Relaxed surfaces of ZrMg3Hf4N8 (P-4m2)

Miller indices refer to the conventional cell with roughly a = 4.5 Å, c = 9.0 Å. A slab's termination, or an adsorbate's site, needn't be the most stable one. Unless it was free, the lattice is the bulk crystal's, which may come from another functional.

A (100) slab (8 Hf, 6 Mg, 16 N and 2 Zr atoms), relaxed in r2SCAN with the first 16 atoms held:
32
Lattice="4.4626 0 0 0 9.0507 0 0 0 21.6939" pbc="T T F"
N 2.231 4.588 6.241
N 0 6.747 6.242
N 2.231 9.007 6.226
Zr 0 0.046 6.335
N 0 2.318 6.253
Mg 2.231 2.318 6.286
Hf 0 4.5 6.383
Hf 2.231 6.77 6.397
N 0 0.016 8.481
Hf 2.231 0 8.481
N 2.231 2.21 8.481
Hf 0 2.303 8.481
N 0 4.488 8.481
Mg 2.231 4.525 8.481
Mg 0 6.716 8.481
N 2.231 6.841 8.481
Mg 2.231 2.35 10.708
Hf 0 4.56 10.743
N 2.231 4.556 10.669
N 0 6.745 10.692
Zr 0 9.027 10.682
N 0 2.303 10.777
Hf 2.231 6.736 10.769
N 2.231 9.043 10.779
Hf 0 2.32 12.854
N 0 4.46 12.9
Mg 2.231 4.55 12.933
N 2.231 6.864 12.889
Hf 2.231 9.033 12.889
N 0 0.057 13.003
N 2.231 2.191 12.987
Mg 0 6.715 12.969

A (100) slab (8 Hf, 6 Mg, 16 N and 2 Zr atoms), relaxed in r2SCAN with the first 16 atoms held:
32
Lattice="4.4626 0 0 0 9.0507 0 0 0 21.6939" pbc="T T F"
N 0 0.063 6.204
N 2.231 2.189 6.241
N 0 4.452 6.305
Mg 2.231 4.568 6.28
Mg 0 6.702 6.254
N 2.231 6.874 6.328
Hf 2.231 9.021 6.332
Hf 0 2.325 6.361
Zr 0 0 8.481
N 0 2.306 8.481
Mg 2.231 2.335 8.481
Hf 0 4.525 8.481
N 2.231 4.563 8.481
N 0 6.744 8.481
Hf 2.231 6.747 8.481
N 2.231 9.034 8.481
Hf 2.231 0.046 10.691
N 2.231 2.233 10.689
Hf 0 2.261 10.708
Mg 2.231 4.488 10.692
Mg 0 6.74 10.7
N 0 4.503 10.766
N 2.231 6.825 10.766
N 0 9.039 10.78
Hf 0 4.491 12.825
Hf 2.231 6.764 12.812
Zr 0 0.045 12.89
N 0 2.31 12.944
Mg 2.231 2.323 12.916
N 2.231 4.585 12.972
N 0 6.75 12.982
N 2.231 9.012 12.969

A (100) slab with H added as an adsorbate (1 H, 16 Hf, 12 Mg, 32 N and 4 Zr atoms), relaxed in r2SCAN with the first 32 atoms held:
65
Lattice="8.9252 0 0 0 9.0507 0 0 0 21.6939" pbc="T T F"
N 2.231 4.588 6.241
N 6.694 4.588 6.241
N 0 6.747 6.242
N 4.463 6.747 6.242
N 2.231 9.007 6.226
N 6.694 9.007 6.226
Zr 0 0.046 6.335
Zr 4.463 0.046 6.335
N 0 2.318 6.253
Mg 2.231 2.318 6.286
N 4.463 2.318 6.253
Mg 6.694 2.318 6.286
Hf 0 4.5 6.383
Hf 4.463 4.5 6.383
Hf 2.231 6.77 6.397
Hf 6.694 6.77 6.397
N 0 0.016 8.481
Hf 2.231 0 8.481
N 4.463 0.016 8.481
Hf 6.694 0 8.481
N 2.231 2.21 8.481
N 6.694 2.21 8.481
Hf 0 2.303 8.481
Hf 4.463 2.303 8.481
N 0 4.488 8.481
Mg 2.231 4.525 8.481
N 4.463 4.488 8.481
Mg 6.694 4.525 8.481
Mg 0 6.716 8.481
Mg 4.463 6.716 8.481
N 2.231 6.841 8.481
N 6.694 6.841 8.481
Mg 2.231 2.308 10.73
Mg 6.694 2.343 10.72
N 2.231 4.565 10.667
N 6.694 4.563 10.671
N 0.002 6.75 10.699
N 4.461 6.75 10.699
Zr 0.039 9.024 10.699
N 2.231 9.018 10.724
Zr 4.424 9.024 10.699
N 0.005 2.295 10.775
N 4.458 2.295 10.775
Hf 0.014 4.556 10.752
Hf 4.448 4.556 10.752
Hf 6.694 6.73 10.78
Hf 2.231 6.765 10.814
N 6.694 9.034 10.785
Hf 0.021 2.307 12.868
Hf 4.441 2.307 12.868
N 0.002 4.448 12.889
N 4.46 4.448 12.889
Mg 2.231 4.546 12.944
Mg 6.694 4.525 12.935
N 2.231 6.844 12.899
N 6.694 6.861 12.888
Hf 6.694 9.04 12.886
N 4.471 0.06 12.972
N 8.917 0.06 12.972
N 2.231 2.18 12.964
N 6.694 2.187 12.982
Mg 4.468 6.709 13
Mg 8.92 6.709 13
Hf 2.231 8.999 13.206
H 2.231 8.975 15.091

A (100) slab with H added as an adsorbate (1 H, 16 Hf, 12 Mg, 32 N and 4 Zr atoms), relaxed in r2SCAN with the first 32 atoms held:
65
Lattice="8.9252 0 0 0 9.0507 0 0 0 21.6939" pbc="T T F"
N 0 0.063 6.204
N 4.463 0.063 6.204
N 2.231 2.189 6.241
N 6.694 2.189 6.241
N 0 4.452 6.305
N 4.463 4.452 6.305
Mg 2.231 4.568 6.28
Mg 6.694 4.568 6.28
Mg 0 6.702 6.254
Mg 4.463 6.702 6.254
N 2.231 6.874 6.328
N 6.694 6.874 6.328
Hf 2.231 9.021 6.332
Hf 6.694 9.021 6.332
Hf 0 2.325 6.361
Hf 4.463 2.325 6.361
Zr 0 0 8.481
Zr 4.463 0 8.481
N 0 2.306 8.481
Mg 2.231 2.335 8.481
N 4.463 2.306 8.481
Mg 6.694 2.335 8.481
Hf 0 4.525 8.481
Hf 4.463 4.525 8.481
N 2.231 4.563 8.481
N 6.694 4.563 8.481
N 0 6.744 8.481
Hf 2.231 6.747 8.481
N 4.463 6.744 8.481
Hf 6.694 6.747 8.481
N 2.231 9.034 8.481
N 6.694 9.034 8.481
Hf 2.203 0.044 10.695
Hf 6.722 0.044 10.695
N 2.228 2.23 10.693
N 6.697 2.23 10.694
Hf 0 2.257 10.722
Hf 4.463 2.259 10.697
Mg 2.234 4.494 10.692
Mg 6.692 4.494 10.692
Mg 4.463 6.748 10.701
Mg 0 6.769 10.714
N 0 0.033 10.765
N 0 4.488 10.768
N 4.463 4.504 10.768
N 2.229 6.83 10.769
N 6.697 6.83 10.769
N 4.463 9.037 10.785
Hf 0 4.509 12.826
Hf 4.463 4.491 12.825
Hf 2.23 6.769 12.822
Hf 6.695 6.769 12.822
Zr 4.463 0.061 12.886
N 0 2.316 12.92
Mg 2.234 2.33 12.931
N 4.463 2.31 12.945
Mg 6.691 2.33 12.931
N 2.238 8.997 12.941
N 6.687 8.997 12.941
N 2.229 4.594 12.967
N 6.696 4.594 12.967
N 0 6.749 12.959
N 4.463 6.755 12.978
Zr 0 0.067 13.14
H 0.002 0.035 15.074

A (100) slab with H added as an adsorbate (1 H, 16 Hf, 12 Mg, 32 N and 4 Zr atoms), relaxed in r2SCAN with the first 32 atoms held:
65
Lattice="8.9252 0 0 0 9.0507 0 0 0 21.6939" pbc="T T F"
N 0 0.063 6.204
N 4.463 0.063 6.204
N 2.231 2.189 6.241
N 6.694 2.189 6.241
N 0 4.452 6.305
N 4.463 4.452 6.305
Mg 2.231 4.568 6.28
Mg 6.694 4.568 6.28
Mg 0 6.702 6.254
Mg 4.463 6.702 6.254
N 2.231 6.874 6.328
N 6.694 6.874 6.328
Hf 2.231 9.021 6.332
Hf 6.694 9.021 6.332
Hf 0 2.325 6.361
Hf 4.463 2.325 6.361
Zr 0 0 8.481
Zr 4.463 0 8.481
N 0 2.306 8.481
Mg 2.231 2.335 8.481
N 4.463 2.306 8.481
Mg 6.694 2.335 8.481
Hf 0 4.525 8.481
Hf 4.463 4.525 8.481
N 2.231 4.563 8.481
N 6.694 4.563 8.481
N 0 6.744 8.481
Hf 2.231 6.747 8.481
N 4.463 6.744 8.481
Hf 6.694 6.747 8.481
N 2.231 9.034 8.481
N 6.694 9.034 8.481
Hf 2.232 0.045 10.689
Hf 6.694 0.045 10.689
N 2.23 2.226 10.694
N 6.695 2.226 10.694
Hf 0 2.348 10.741
Hf 4.463 2.267 10.696
N 0 4.466 10.716
Mg 2.204 4.492 10.707
Mg 6.721 4.492 10.707
Mg 0 6.666 10.719
Mg 4.463 6.731 10.694
N 0 0.031 10.774
N 4.463 4.501 10.759
N 2.23 6.828 10.763
N 6.696 6.828 10.763
N 4.463 9.039 10.776
Hf 4.463 4.482 12.817
Hf 2.238 6.749 12.813
Hf 6.687 6.749 12.813
Zr 0 0.03 12.888
Zr 4.463 0.057 12.891
N 0 2.277 12.915
Mg 2.236 2.333 12.929
N 4.463 2.305 12.947
Mg 6.689 2.332 12.929
N 2.238 4.592 12.944
N 6.688 4.592 12.944
N 0 6.764 12.969
N 4.463 6.751 12.973
N 2.23 9 12.955
N 6.696 9.001 12.955
Hf 0 4.49 13.128
H 0 4.429 15.03

A (100) slab with S added as an adsorbate (16 Hf, 12 Mg, 32 N, 1 S and 4 Zr atoms), relaxed in r2SCAN with the first 32 atoms held:
65
Lattice="8.9252 0 0 0 9.0507 0 0 0 21.6939" pbc="T T F"
N 0 0.063 6.204
N 4.463 0.063 6.204
N 2.231 2.189 6.241
N 6.694 2.189 6.241
N 0 4.452 6.305
N 4.463 4.452 6.305
Mg 2.231 4.568 6.28
Mg 6.694 4.568 6.28
Mg 0 6.702 6.254
Mg 4.463 6.702 6.254
N 2.231 6.874 6.328
N 6.694 6.874 6.328
Hf 2.231 9.021 6.332
Hf 6.694 9.021 6.332
Hf 0 2.325 6.361
Hf 4.463 2.325 6.361
Zr 0 0 8.481
Zr 4.463 0 8.481
N 0 2.306 8.481
Mg 2.231 2.335 8.481
N 4.463 2.306 8.481
Mg 6.694 2.335 8.481
Hf 0 4.525 8.481
Hf 4.463 4.525 8.481
N 2.231 4.563 8.481
N 6.694 4.563 8.481
N 0 6.744 8.481
Hf 2.231 6.747 8.481
N 4.463 6.744 8.481
Hf 6.694 6.747 8.481
N 2.231 9.034 8.481
N 6.694 9.034 8.481
Hf 2.253 0.049 10.699
Hf 6.673 0.049 10.7
N 4.463 0.074 10.715
N 2.234 2.224 10.697
N 6.691 2.224 10.697
Hf 0 2.268 10.702
Mg 2.231 4.5 10.699
Mg 6.694 4.499 10.699
Mg 0 6.754 10.704
Mg 4.463 6.793 10.729
N 0 0.004 10.8
Hf 4.463 2.249 10.776
N 0 4.506 10.772
N 4.463 4.473 10.765
N 2.234 6.842 10.765
N 6.691 6.842 10.765
Hf 0 4.499 12.833
Hf 4.463 4.529 12.845
Hf 2.233 6.785 12.83
Hf 6.693 6.785 12.83
Zr 0.001 0.075 12.906
N 4.463 2.366 12.892
N 4.463 6.748 12.944
N 2.215 8.981 12.916
N 6.711 8.98 12.916
N 0 2.316 12.951
Mg 2.232 2.336 12.962
Mg 6.694 2.336 12.964
N 2.233 4.606 12.962
N 6.693 4.606 12.963
N 0 6.762 12.974
Zr 4.462 0.062 13.399
S 4.466 0.114 15.672

A (100) slab with S added as an adsorbate (16 Hf, 12 Mg, 32 N, 1 S and 4 Zr atoms), relaxed in r2SCAN with the first 32 atoms held:
65
Lattice="8.9252 0 0 0 9.0507 0 0 0 21.6939" pbc="T T F"
N 0 0.063 6.204
N 4.463 0.063 6.204
N 2.231 2.189 6.241
N 6.694 2.189 6.241
N 0 4.452 6.305
N 4.463 4.452 6.305
Mg 2.231 4.568 6.28
Mg 6.694 4.568 6.28
Mg 0 6.702 6.254
Mg 4.463 6.702 6.254
N 2.231 6.874 6.328
N 6.694 6.874 6.328
Hf 2.231 9.021 6.332
Hf 6.694 9.021 6.332
Hf 0 2.325 6.361
Hf 4.463 2.325 6.361
Zr 0 0 8.481
Zr 4.463 0 8.481
N 0 2.306 8.481
Mg 2.231 2.335 8.481
N 4.463 2.306 8.481
Mg 6.694 2.335 8.481
Hf 0 4.525 8.481
Hf 4.463 4.525 8.481
N 2.231 4.563 8.481
N 6.694 4.563 8.481
N 0 6.744 8.481
Hf 2.231 6.747 8.481
N 4.463 6.744 8.481
Hf 6.694 6.747 8.481
N 2.231 9.034 8.481
N 6.694 9.034 8.481
Hf 2.265 0.047 10.69
N 2.237 2.219 10.692
N 6.696 2.234 10.675
Hf 4.503 2.258 10.748
Hf 8.919 2.284 10.7
Mg 2.227 4.492 10.69
Mg 6.695 4.564 10.716
N 2.198 6.844 10.739
Mg 4.489 6.762 10.705
Mg 8.886 6.753 10.727
Hf 6.686 9.029 10.721
N 0.015 0.022 10.787
N 4.474 0.036 10.815
N 4.465 4.453 10.752
N 8.918 4.505 10.777
N 6.688 6.855 10.766
N 6.786 0.062 12.817
Hf 4.459 4.535 12.824
Hf 8.92 4.513 12.843
N 4.386 6.683 12.794
Hf 2.244 6.767 12.796
Zr 0.004 0.074 12.903
N 0.01 2.325 12.924
Mg 2.245 2.327 12.915
N 4.467 2.29 12.923
Mg 6.707 2.323 12.915
N 2.223 4.591 12.958
N 6.685 4.625 13
N 8.904 6.775 13.002
N 2.27 8.991 12.974
Hf 6.669 6.805 13.092
Zr 4.518 0.004 13.185
S 5.581 7.902 15.168

A (100) slab (16 Hf, 12 Mg, 32 N and 4 Zr atoms), relaxed in r2SCAN with the first 32 atoms held:
64
Lattice="8.9252 0 0 0 9.0507 0 0 0 21.6939" pbc="T T F"
N 0 0.063 6.204
N 4.463 0.063 6.204
N 2.231 2.189 6.241
N 6.694 2.189 6.241
N 0 4.452 6.305
N 4.463 4.452 6.305
Mg 2.231 4.568 6.28
Mg 6.694 4.568 6.28
Mg 0 6.702 6.254
Mg 4.463 6.702 6.254
N 2.231 6.874 6.328
N 6.694 6.874 6.328
Hf 2.231 9.021 6.332
Hf 6.694 9.021 6.332
Hf 0 2.325 6.361
Hf 4.463 2.325 6.361
Zr 0 0 8.481
Zr 4.463 0 8.481
N 0 2.306 8.481
Mg 2.231 2.335 8.481
N 4.463 2.306 8.481
Mg 6.694 2.335 8.481
Hf 0 4.525 8.481
Hf 4.463 4.525 8.481
N 2.231 4.563 8.481
N 6.694 4.563 8.481
N 0 6.744 8.481
Hf 2.231 6.747 8.481
N 4.463 6.744 8.481
Hf 6.694 6.747 8.481
N 2.231 9.034 8.481
N 6.694 9.034 8.481
Hf 2.231 0.047 10.688
Hf 6.695 0.047 10.689
N 2.23 2.238 10.69
N 6.695 2.238 10.69
Hf 0 2.258 10.7
Hf 4.463 2.257 10.7
Mg 2.231 4.484 10.688
Mg 6.694 4.484 10.688
Mg 0 6.738 10.698
Mg 4.463 6.736 10.695
N 0 4.506 10.767
N 4.463 4.504 10.766
N 2.232 6.822 10.765
N 6.694 6.822 10.765
N 0 9.031 10.774
N 4.463 9.033 10.774
Hf 0 4.486 12.822
Hf 4.463 4.488 12.822
Hf 2.231 6.761 12.809
Hf 6.695 6.761 12.809
Zr 0.001 0.054 12.888
Zr 4.462 0.054 12.888
N 0 2.309 12.949
Mg 2.233 2.325 12.909
N 4.463 2.311 12.948
Mg 6.693 2.325 12.912
N 2.23 4.589 12.974
N 6.695 4.589 12.974
N 0 6.748 12.983
N 4.463 6.753 12.985
N 2.232 9.012 12.963
N 6.694 9.011 12.963
